Relaxed structures: Im-3m Li(111) on Fm-3m DyH2(111)

4 cells of Li(111) on 7 of DyH2(111), with [01-1] along [2-31]; the film is strained by −1.6% and −1.6% in the plane and +0.9% along its normal. The learned potential PET-MAD placed the film on the substrate, for up to three pairs of terminations. DFT then relaxed up to 6 Å on each side of the interface, with the rest of the substrate held and the rest of the film rigid, and the same atoms of each slab alone.

The interface (Dy28H56Li48), relaxed in r2SCAN+rVV10:
132
Lattice="-1.8273 9.4947 0 -7.309 -6.3298 0 0 0 36" pbc="T T F"
H -7.315 -4.216 6.554
H -5.488 -1.051 6.554
H -1.833 -1.051 6.554
H -7.315 2.114 6.554
H -3.661 2.114 6.554
H -5.488 5.279 6.554
H -1.833 5.279 6.554
Dy -5.489 -3.168 7.486
Dy -7.316 -0.003 7.486
Dy -3.662 -0.003 7.486
Dy -0.007 -0.003 7.486
Dy -5.489 3.161 7.486
Dy -1.835 3.162 7.486
Dy -3.662 6.326 7.486
H -7.321 -2.113 8.166
H -3.666 -2.113 8.166
H -5.493 1.052 8.166
H -1.839 1.052 8.166
H -7.321 4.217 8.166
H -3.666 4.217 8.166
H -1.839 7.382 8.166
H -5.49 -3.166 9.675
H -7.317 -0.001 9.675
H -3.663 -0.001 9.675
H -0.009 -0.001 9.675
H -5.49 3.164 9.675
H -1.836 3.164 9.675
H -3.663 6.329 9.675
Dy -7.316 -2.113 10.454
Dy -3.661 -2.113 10.454
Dy -5.489 1.052 10.454
Dy -1.834 1.052 10.454
Dy -7.316 4.216 10.454
Dy -3.661 4.216 10.454
Dy -1.834 7.381 10.454
H -7.317 -4.221 11.201
H -5.49 -1.056 11.201
H -1.835 -1.056 11.201
H -7.317 2.109 11.201
H -3.662 2.109 11.201
H -5.49 5.274 11.201
H -1.835 5.274 11.201
H -7.308 -2.109 12.675
H -3.655 -2.107 12.68
H -5.482 1.056 12.683
H -1.827 1.057 12.675
H -7.31 4.22 12.675
H -3.656 4.218 12.679
H -1.825 7.384 12.68
Dy -7.31 -4.222 13.422
Dy -5.488 -1.053 13.425
Dy -1.822 -1.051 13.424
Dy -7.307 2.113 13.425
Dy -3.653 2.102 13.423
Dy -5.487 5.274 13.422
Dy -1.824 5.269 13.422
H -5.482 -3.159 14.183
H -7.312 0.003 14.211
H -3.661 -0.003 14.208
H -9.133 3.161 14.188
H -5.481 3.161 14.203
H -1.835 3.162 14.183
H -3.657 6.329 14.186
H -7.311 -4.224 15.698
H -5.473 -1.037 15.682
H -1.814 -1.048 15.662
H -7.294 2.079 15.677
H -3.683 2.098 15.676
H -5.496 5.277 15.659
H -1.825 5.252 15.665
Dy -5.485 -3.148 16.36
Dy -7.309 -0.029 16.408
Dy -3.64 0.006 16.403
Dy -9.107 3.15 16.367
Dy -1.855 3.142 16.363
Dy -5.5 3.167 16.397
Dy -3.656 6.327 16.389
H -3.664 -2.096 17.049
H -3.667 4.205 17.037
H -1.809 7.383 17.046
H -5.483 1.056 17.187
H -7.403 -2.192 17.347
H -1.731 1.014 17.315
H -7.309 4.318 17.289
Li -7.337 -4.165 18.835
Li -3.589 -2.124 18.824
Li -3.681 4.281 18.82
Li -1.876 7.352 18.825
Li -6.496 4.751 19.047
Li -1.774 0.083 19.061
Li -5.492 1.078 19.073
Li -0.921 4.697 19.079
Li -5.89 -1.664 20.315
Li -2.915 2.094 20.332
Li -7.677 2.786 20.344
Li -3.66 6.343 20.663
Li -3.484 -0.695 21.43
Li -8.039 0.204 21.437
Li -4.96 3.705 21.432
Li -7.319 -4.207 21.503
Li -4.573 -3.53 22.169
Li -0.815 -0.615 22.172
Li -1.976 4.16 22.153
Li -5.503 1.072 22.298
Li -6.456 -1.604 23.398
Li -2.714 1.572 23.389
Li -7.338 3.216 23.395
Li -3.675 6.322 23.494
Li -7.333 -4.218 24.419
Li -3.678 -1.053 24.419
Li -8.246 0.53 24.419
Li -4.592 3.695 24.419
Li -4.591 -3.687 25.301
Li -0.937 -0.522 25.301
Li -5.505 1.061 25.301
Li -1.85 4.226 25.301
Li -6.419 -1.574 26.43
Li -2.765 1.591 26.43
Li -7.333 3.173 26.43
Li -3.678 6.338 26.43
Li -7.332 -4.212 27.463
Li -3.678 -1.047 27.463
Li -8.246 0.536 27.463
Li -4.591 3.701 27.463
Li -4.592 -3.682 28.152
Li -0.938 -0.517 28.152
Li -5.506 1.066 28.152
Li -1.851 4.231 28.152
Li -6.419 -1.569 29.497
Li -2.765 1.595 29.497
Li -7.333 3.178 29.497
Li -3.679 6.343 29.497

The strained slab of Im-3m Li(111) alone (Li48), relaxed in r2SCAN+rVV10:
48
Lattice="-1.8273 9.4947 0 -7.309 -6.3298 0 0 0 25.6" pbc="T T F"
Li -7.352 -4.209 7.067
Li -3.676 -1.04 7.07
Li -8.254 0.537 7.067
Li -4.591 3.702 7.068
Li -4.606 -3.687 8.337
Li -5.513 1.062 8.346
Li -0.938 -0.523 8.354
Li -1.859 4.23 8.357
Li -6.423 -1.57 9.06
Li -2.771 1.591 9.059
Li -7.334 3.176 9.063
Li -3.692 6.342 9.058
Li -7.34 -4.204 10.182
Li -3.685 -1.041 10.186
Li -8.254 0.54 10.185
Li -4.593 3.706 10.184
Li -4.601 -3.687 11.274
Li -0.945 -0.517 11.283
Li -5.517 1.066 11.279
Li -1.856 4.229 11.286
Li -6.424 -1.575 12.205
Li -2.777 1.589 12.204
Li -7.343 3.173 12.208
Li -3.689 6.338 12.204
Li -7.343 -4.212 13.335
Li -3.689 -1.047 13.335
Li -8.257 0.535 13.335
Li -4.602 3.7 13.335
Li -4.601 -3.681 14.218
Li -0.947 -0.516 14.218
Li -5.515 1.066 14.218
Li -1.861 4.231 14.218
Li -6.43 -1.569 15.347
Li -2.775 1.596 15.347
Li -7.343 3.179 15.347
Li -3.689 6.344 15.347
Li -7.343 -4.206 16.379
Li -3.688 -1.041 16.379
Li -8.256 0.541 16.379
Li -4.602 3.706 16.379
Li -4.603 -3.676 17.068
Li -0.948 -0.511 17.068
Li -5.516 1.071 17.068
Li -1.862 4.236 17.068
Li -6.43 -1.564 18.414
Li -2.775 1.601 18.414
Li -7.343 3.183 18.414
Li -3.689 6.348 18.414
